Relaxed crystal structures

YSbO4 (C2/c), relaxed in r2SCAN:
{"group": "I2/a", "cell": {"a": 5.446, "b": 10.929, "c": 5.04, "beta": 97.2}, "sites": [["Y", "4e", 0.25, 0.1086, 0], ["Sb", "4e", 0.25, 0.657, 0], ["O", "8f", 0.0184, 0.7182, 0.2474], ["O", "8f", 0.9091, 0.4599, 0.2463]]}

YInO2F2 (P21), relaxed in r2SCAN:
{"group": "P2_1", "cell": {"a": 5.339, "b": 5.628, "c": 5.643, "beta": 97.65}, "sites": [["In", "2a", 0.3527, 0.027, 0.9855], ["Y", "2a", 0.7151, 1.011, 0.5371], ["F", "2a", 0.0349, 0.5388, 0.0927], ["F", "2a", 0.9353, 0.6655, 0.5576], ["O", "2a", 0.4972, 0.7756, 0.2495], ["O", "2a", 0.5219, 0.2703, 0.2488]]}

YScO2F2 (P21), relaxed in r2SCAN:
{"group": "P2_1", "cell": {"a": 5.425, "b": 5.32, "c": 5.409, "beta": 99.99}, "sites": [["Sc", "2a", 0.3188, 0.027, 0.9659], ["Y", "2a", 0.7042, 0.9769, 0.5424], ["F", "2a", 0.0436, 0.3092, 0.0852], ["F", "2a", 0.919, 0.6513, 0.3975], ["O", "2a", 0.4578, 0.7613, 0.2284], ["O", "2a", 0.5375, 0.2534, 0.2487]]}

Y2SbO4(AsO4) (P2/c), relaxed in r2SCAN:
{"group": "P2/c", "cell": {"a": 5.1, "b": 11.143, "c": 5.138, "beta": 90.12}, "sites": [["Y", "2e", 0, 0.8775, 0.75], ["Y", "2f", 0.5, 0.3734, 0.25], ["Sb", "2e", 0, 0.3721, 0.75], ["As", "2f", 0.5, 0.8766, 0.25], ["O", "4g", 0.7395, 0.4608, 0.9253], ["O", "4g", 0.8367, 0.2879, 0.4762], ["O", "4g", 0.2567, 0.9558, 0.3994], ["O", "4g", 0.3392, 0.795, 0.0176]]}

YSbO4 (I41/a), relaxed in r2SCAN:
{"group": "I4_1/a", "origin": 2, "cell": {"a": 5.212, "c": 11.108}, "sites": [["Y", "4b", 0, 0.25, 0.625], ["Sb", "4a", 0, 0.25, 0.125], ["O", "16f", 0.1807, -0.0033, 0.2136]]}

Y4Sb3O12(AsO4) (C2), relaxed in r2SCAN:
{"group": "C2", "cell": {"a": 7.312, "b": 11.14, "c": 7.309, "beta": 89.92}, "sites": [["Y", "2a", 0, 0.116, 0], ["Y", "2b", 0, 0.61, 0.5], ["Y", "4c", 0.2477, 0.3628, 0.2458], ["As", "2a", 0, 0.6145, 0], ["Sb", "2b", 0, 0.1119, 0.5], ["Sb", "4c", 0.2512, 0.8637, 0.2532], ["O", "4c", 0.9683, 0.6957, 0.1964], ["O", "4c", 0.8032, 0.5335, 0.9685], ["O", "4c", -0.0391, 0.2001, 0.7167], ["O", "4c", 0.7845, 0.0219, 0.4636], ["O", "4c", 0.3003, 0.7813, 0.0334], ["O", "4c", 0.2068, 0.7722, 0.4683], ["O", "4c", 0.4699, 0.9471, 0.3014], ["O", "4c", 0.0328, 0.9509, 0.2071]]}

YSbO4 (C2/c), relaxed in r2SCAN:
{"group": "I2/a", "cell": {"a": 5.292, "b": 21.959, "c": 5.173, "beta": 97.08}, "sites": [["Y", "4e", 0.25, 0.0546, 0], ["Y", "4e", 0.25, 0.1946, 0.5], ["Sb", "4e", 0.75, 0.0781, 0.5], ["Sb", "4e", 0.75, 0.1707, 0], ["O", "8f", 0.5119, 0.1088, 0.748], ["O", "8f", 0.5904, 0.0204, 0.2543], ["O", "8f", 0.9687, 0.1415, 0.7363], ["O", "8f", 0.0023, 0.2274, 0.1467]]}
